Relaxed structures: Fdd2 Y3Ge5(010) on Pnma Pd3B(010)

2 cells of Y3Ge5(010) on 3 of Pd3B(010), with [10-1] along [101]; the film is strained by +4.2% and −2.8% in the plane and +0.0% along its normal. The learned potential PET-MAD placed the film on the substrate, for up to three pairs of terminations. DFT then relaxed up to 6 Å on each side of the interface, with the rest of the substrate held and the rest of the film rigid, and the same atoms of each slab alone.

The interface (24 B, 30 Ge, 72 Pd and 18 Y atoms), relaxed in r2SCAN+rVV10:
144
Lattice="4.8517 5.4737 0 -9.7034 5.4737 0 0 0 40.32" pbc="T T F"
Pd 0.832 1.691 6.752
Pd -3.272 4.426 6.754
Pd 1.579 4.426 6.754
Pd -4.02 7.165 6.752
Pd 0.831 7.165 6.752
Pd -3.272 9.899 6.754
Pd -1.63 2.488 7.981
Pd -5.657 5.225 7.986
Pd -0.805 5.225 7.986
Pd 4.047 5.225 7.986
Pd -6.482 7.962 7.981
Pd -1.63 7.962 7.981
B -4.527 3.324 8.061
B 0.325 3.324 8.061
B -7.61 6.061 8.057
B -2.758 6.061 8.057
B 2.094 6.061 8.057
B -4.527 8.797 8.061
Pd 0.865 1.747 9.427
Pd -3.294 4.485 9.428
Pd 1.558 4.485 9.428
Pd -3.987 7.22 9.427
Pd 0.864 7.22 9.427
Pd -3.294 9.958 9.428
Pd -1.563 0.953 10.456
Pd -5.717 3.689 10.457
Pd -0.866 3.689 10.457
Pd -6.415 6.427 10.456
Pd -1.563 6.427 10.456
Pd -5.717 9.163 10.457
B -0.315 2.125 11.825
Pd -3.188 2.945 11.825
Pd 1.664 2.945 11.825
B -6.963 4.862 11.825
B -2.111 4.862 11.825
B 2.741 4.862 11.825
Pd -8.941 5.682 11.825
Pd -4.09 5.682 11.825
Pd 0.762 5.682 11.825
B -5.167 7.599 11.825
B -0.315 7.599 11.825
Pd -3.188 8.418 11.825
Pd -1.579 0.985 13.185
Pd -5.698 3.722 13.185
Pd -0.847 3.722 13.185
Pd -6.431 6.458 13.185
Pd -1.579 6.458 13.185
Pd -5.698 9.195 13.185
Pd 0.847 1.752 14.269
Pd -3.272 4.489 14.269
Pd 1.579 4.489 14.269
Pd -4.005 7.226 14.269
Pd 0.847 7.226 14.269
Pd -3.272 9.963 14.269
Pd -1.664 2.529 15.629
B -4.537 3.348 15.629
B 0.315 3.348 15.629
Pd -5.614 5.266 15.629
Pd -0.762 5.266 15.629
Pd 4.09 5.266 15.629
B -7.593 6.085 15.629
B -2.741 6.085 15.629
B 2.111 6.085 15.629
Pd -6.516 8.002 15.629
Pd -1.664 8.003 15.629
B -4.537 8.822 15.629
Pd 0.838 1.779 16.974
Pd -3.201 4.493 16.977
Pd 1.587 4.529 17.03
Pd -4.077 7.256 16.985
Pd 0.858 7.26 17.02
Pd -3.313 9.999 17.023
Pd -5.662 3.796 17.93
Pd -1.632 6.495 18.03
Pd -0.782 3.712 18.134
Pd -1.614 0.978 18.152
Pd -6.504 6.489 18.165
Pd -5.715 9.261 18.17
B 0.077 1.949 18.898
B -0.06 7.635 18.95
B 2.325 4.848 19.089
B -4.939 7.562 19.089
B -2.069 4.902 19.322
B -6.889 4.767 19.355
Pd -4.083 5.659 19.35
Pd -2.995 8.344 19.421
Pd -3.003 3.004 19.549
Pd 0.374 5.708 19.592
Pd 1.724 2.944 19.711
Pd -8.802 5.579 19.715
Pd -5.374 3.539 20.6
Pd -0.908 1.985 20.715
Pd -5.279 8.759 20.897
Pd -6.238 6.155 20.956
Pd 2.401 5.283 21.245
Pd -2.205 5.831 21.3
Ge -0.069 6.977 21.828
Ge 1.59 1.803 21.97
Y -0.104 4.079 22.184
Ge 4.639 5.566 22.157
Y -2.695 9.284 22.229
Ge -4.22 6.829 22.323
Y -3.788 3.92 23.201
Ge 1.669 6.242 23.548
Ge -6.147 6.028 23.65
Y -6.33 9.021 23.661
Ge -1.299 3.218 24.703
Y -1.348 6.448 24.819
Y -8.78 6.494 24.888
Ge -3.592 8.629 24.919
Ge 0.925 4.298 25.07
Ge -6.04 3.966 25.159
Ge -3.065 4.237 26.212
Ge -5.417 9.664 26.322
Y -4.957 6.54 26.366
Y 2.329 6.598 26.392
Ge -7.569 7.451 27.428
Ge -0.291 7.451 27.428
Y -0.197 3.869 27.735
Y -2.623 9.342 27.735
Ge 0.076 0.62 27.825
Ge -2.35 6.093 27.825
Ge -5.984 6.095 29.13
Ge 1.293 6.095 29.13
Y -3.825 3.876 29.196
Y -6.251 9.349 29.196
Ge -1.491 1.972 29.523
Ge -3.917 7.446 29.523
Ge -6.647 4.115 30.596
Ge 0.631 4.115 30.596
Y -8.576 6.565 30.604
Y -1.299 6.565 30.604
Ge -2.487 4.123 31.813
Ge -4.913 9.596 31.813
Y -5.006 6.47 32.039
Y 2.271 6.47 32.039
Ge -4.782 3.425 32.235
Ge 2.495 3.425 32.235
Y -0.137 3.783 33.371
Y -2.563 9.257 33.371
Ge -0.068 0.694 33.506
Ge -2.494 6.168 33.506
Ge -7.468 6.816 33.626
Ge -0.191 6.816 33.626

The strained slab of Fdd2 Y3Ge5(010) alone (30 Ge and 18 Y atoms), relaxed in r2SCAN+rVV10:
48
Lattice="4.8517 5.4737 0 -9.7034 5.4737 0 0 0 25.6" pbc="T T F"
Ge -7.601 7.152 6.909
Ge -0.452 6.86 7.022
Ge -0.103 0.708 7.096
Y 0.087 3.856 7.279
Y -2.603 9.556 7.255
Ge -3.722 7.032 8.184
Y -6.11 9.271 8.418
Y -3.864 3.795 8.475
Ge 1.48 6.253 8.497
Ge -5.959 6.131 8.565
Ge -1.24 3.251 9.743
Y -1.332 6.477 9.94
Y -8.666 6.589 9.948
Ge -3.514 8.906 9.956
Ge 1.07 4.239 10.101
Ge -5.926 4.048 10.382
Ge -3.009 4.228 11.318
Ge -5.505 9.71 11.285
Y 2.325 6.646 11.387
Y -4.919 6.665 11.386
Ge -7.558 7.498 12.477
Ge -0.28 7.498 12.477
Y -0.186 3.915 12.784
Y -2.612 9.389 12.784
Ge 0.087 0.667 12.874
Ge -2.339 6.14 12.874
Y -3.814 3.922 14.245
Y 3.463 3.922 14.245
Ge -5.973 6.141 14.179
Ge 1.304 6.141 14.179
Ge -1.48 2.019 14.572
Ge -3.906 7.493 14.572
Ge -6.636 4.162 15.645
Ge 0.642 4.162 15.645
Y -8.565 6.612 15.653
Y -1.288 6.612 15.653
Ge -2.476 4.169 16.862
Ge -4.902 9.643 16.862
Y -4.995 6.517 17.088
Y 2.282 6.517 17.088
Ge -4.771 3.472 17.284
Ge 2.506 3.472 17.284
Y -0.126 3.83 18.42
Y -2.552 9.303 18.42
Ge -0.057 0.741 18.555
Ge -2.483 6.214 18.555
Ge -7.458 6.862 18.675
Ge -0.18 6.862 18.675

The interface (24 B, 30 Ge, 72 Pd and 18 Y atoms), relaxed in r2SCAN+rVV10:
144
Lattice="4.8517 5.4737 0 -9.7034 5.4737 0 0 0 40.32" pbc="T T F"
Pd 0.832 1.691 6.541
Pd -3.272 4.426 6.542
Pd 1.579 4.426 6.542
Pd -4.02 7.165 6.541
Pd 0.831 7.165 6.541
Pd -3.272 9.899 6.542
Pd -1.63 2.488 7.769
B -4.527 3.324 7.85
B 0.325 3.324 7.85
Pd -5.657 5.225 7.774
Pd -0.805 5.225 7.774
Pd 4.047 5.225 7.774
B -7.61 6.061 7.845
B -2.758 6.061 7.845
B 2.094 6.061 7.845
Pd -6.482 7.962 7.769
Pd -1.63 7.962 7.769
B -4.527 8.797 7.85
Pd 0.865 1.747 9.215
Pd -3.294 4.485 9.216
Pd 1.558 4.485 9.216
Pd -3.987 7.22 9.215
Pd 0.864 7.22 9.215
Pd -3.294 9.958 9.216
Pd -1.563 0.953 10.245
Pd -5.717 3.689 10.245
Pd -0.866 3.689 10.245
Pd -6.415 6.427 10.245
Pd -1.563 6.427 10.245
Pd -5.717 9.163 10.245
B -0.315 2.125 11.614
Pd -3.188 2.945 11.614
Pd 1.664 2.945 11.614
B -6.963 4.862 11.614
B -2.111 4.862 11.614
B 2.741 4.862 11.614
Pd -8.941 5.682 11.614
Pd -4.09 5.682 11.614
Pd 0.762 5.682 11.614
B -5.167 7.599 11.614
B -0.315 7.599 11.614
Pd -3.188 8.418 11.614
Pd -1.579 0.985 12.973
Pd -5.698 3.722 12.973
Pd -0.847 3.722 12.973
Pd -6.431 6.458 12.973
Pd -1.579 6.458 12.973
Pd -5.698 9.195 12.973
Pd 0.847 1.752 14.058
Pd -3.272 4.489 14.058
Pd 1.579 4.489 14.058
Pd -4.005 7.226 14.058
Pd 0.847 7.226 14.058
Pd -3.272 9.963 14.058
Pd -1.664 2.529 15.418
B -4.537 3.348 15.418
B 0.315 3.348 15.418
Pd -5.614 5.266 15.418
Pd -0.762 5.266 15.418
Pd 4.09 5.266 15.418
B -7.593 6.085 15.418
B -2.741 6.085 15.418
B 2.111 6.085 15.418
Pd -6.516 8.002 15.418
Pd -1.664 8.003 15.418
B -4.537 8.822 15.418
Pd 0.878 1.782 16.798
Pd -3.306 4.51 16.834
Pd 1.613 4.499 16.775
Pd -4.033 7.234 16.772
Pd 0.83 7.268 16.775
Pd -3.267 9.965 16.759
Pd -1.586 1.059 17.719
Pd -1.637 6.489 17.797
Pd -5.744 3.693 17.87
Pd -0.861 3.733 17.888
Pd -6.393 6.466 17.914
Pd -5.633 9.187 17.977
B 2.55 4.836 18.74
B -2.37 4.799 18.907
B -0.157 2.047 18.967
Pd 0.722 5.753 19.142
B -0.346 7.587 19.14
Pd -8.72 5.605 19.195
Pd 1.76 2.899 19.287
B -6.764 4.866 19.259
Pd -3.348 8.318 19.304
Pd -4.271 5.612 19.41
B -5.342 7.563 19.398
Pd -3.209 2.958 19.611
Pd 3.53 6.094 20.287
Pd -1.658 6.162 20.415
Pd -5.925 3.49 20.635
Pd -0.586 3.534 20.607
Pd -6.598 6.271 20.951
Pd -5.797 8.943 21.006
Ge 1.615 4.652 21.143
Ge -8.835 5.023 21.712
Y -3.888 7.045 22.005
Ge -4.053 3.869 22.13
Y -1.808 1.808 22.531
Ge -1.8 4.849 22.486
Ge -6.685 7.705 23.226
Y -6.597 4.487 23.637
Ge 0.326 7.379 23.658
Ge 0.758 1.249 23.815
Y 0.747 4.322 23.816
Ge -2.137 6.993 24.277
Ge -4.988 6.736 24.997
Y -3.06 4.303 25.146
Y -5.385 9.801 25.093
Ge 2.3 6.644 25.227
Ge -0.445 3.34 26.213
Ge -2.817 8.889 26.227
Y -7.749 6.975 26.507
Ge -5.618 4.787 26.618
Y -0.487 6.956 26.615
Ge 1.657 4.702 26.663
Y -1.709 1.518 28.043
Ge -1.98 4.762 27.953
Y -4.135 6.992 28.043
Ge -4.406 10.236 27.953
Ge -4.042 3.417 28.343
Ge -6.468 8.891 28.343
Y -6.658 4.249 29.45
Y 0.62 4.249 29.45
Ge -8.548 6.695 29.478
Ge -1.271 6.695 29.478
Ge -5.554 6.768 30.584
Ge 1.724 6.768 30.584
Y -2.958 4.393 30.848
Y -5.384 9.867 30.848
Ge -0.773 2.046 30.94
Ge -3.199 7.519 30.94
Ge -5.605 4.675 32.326
Ge 1.672 4.675 32.326
Y -7.845 7.118 32.324
Y -0.567 7.118 32.324
Ge -0.672 4.006 32.746
Ge -3.098 9.48 32.746
Y -1.97 1.525 33.556
Y -4.396 6.999 33.556
Ge -3.67 4.05 33.806
Ge -6.096 9.523 33.806

The strained slab of Fdd2 Y3Ge5(010) alone (30 Ge and 18 Y atoms), relaxed in r2SCAN+rVV10:
48
Lattice="4.8517 5.4737 0 -9.7034 5.4737 0 0 0 25.6" pbc="T T F"
Ge -4.1 4.081 6.993
Ge 3.179 4.077 6.993
Ge -1.799 4.721 7.067
Ge -4.226 10.199 7.068
Y -1.723 1.627 7.195
Y -4.151 7.104 7.196
Ge -6.792 7.457 8.314
Ge 0.487 7.459 8.311
Y -6.579 4.385 8.54
Y 0.698 4.386 8.539
Ge 0.621 1.272 8.741
Ge -1.802 6.742 8.735
Y -3.027 4.309 9.969
Ge -4.939 6.744 9.979
Ge 2.337 6.743 9.978
Y -5.453 9.783 9.97
Ge -0.417 3.366 11.015
Ge -2.843 8.841 11.016
Ge -5.629 4.778 11.443
Ge 1.648 4.778 11.443
Y -7.759 6.995 11.371
Y -0.482 6.995 11.37
Ge -1.964 4.779 12.776
Ge -4.39 10.252 12.776
Y -1.694 1.535 12.866
Y -4.119 7.008 12.866
Ge -4.026 3.433 13.166
Ge -6.452 8.907 13.166
Y -6.642 4.265 14.273
Y 0.635 4.265 14.273
Ge -8.533 6.711 14.3
Ge -1.255 6.711 14.3
Ge -5.538 6.785 15.407
Ge 1.739 6.785 15.407
Y -2.942 4.41 15.67
Y -5.368 9.883 15.67
Ge -0.757 2.062 15.763
Ge -3.183 7.536 15.763
Ge -5.59 4.691 17.148
Ge 1.688 4.691 17.148
Y -7.829 7.134 17.147
Y -0.551 7.134 17.147
Ge -0.657 4.022 17.568
Ge -3.082 9.496 17.568
Y -1.954 1.542 18.378
Y -4.38 7.015 18.378
Ge -3.655 4.066 18.629
Ge -6.08 9.54 18.629
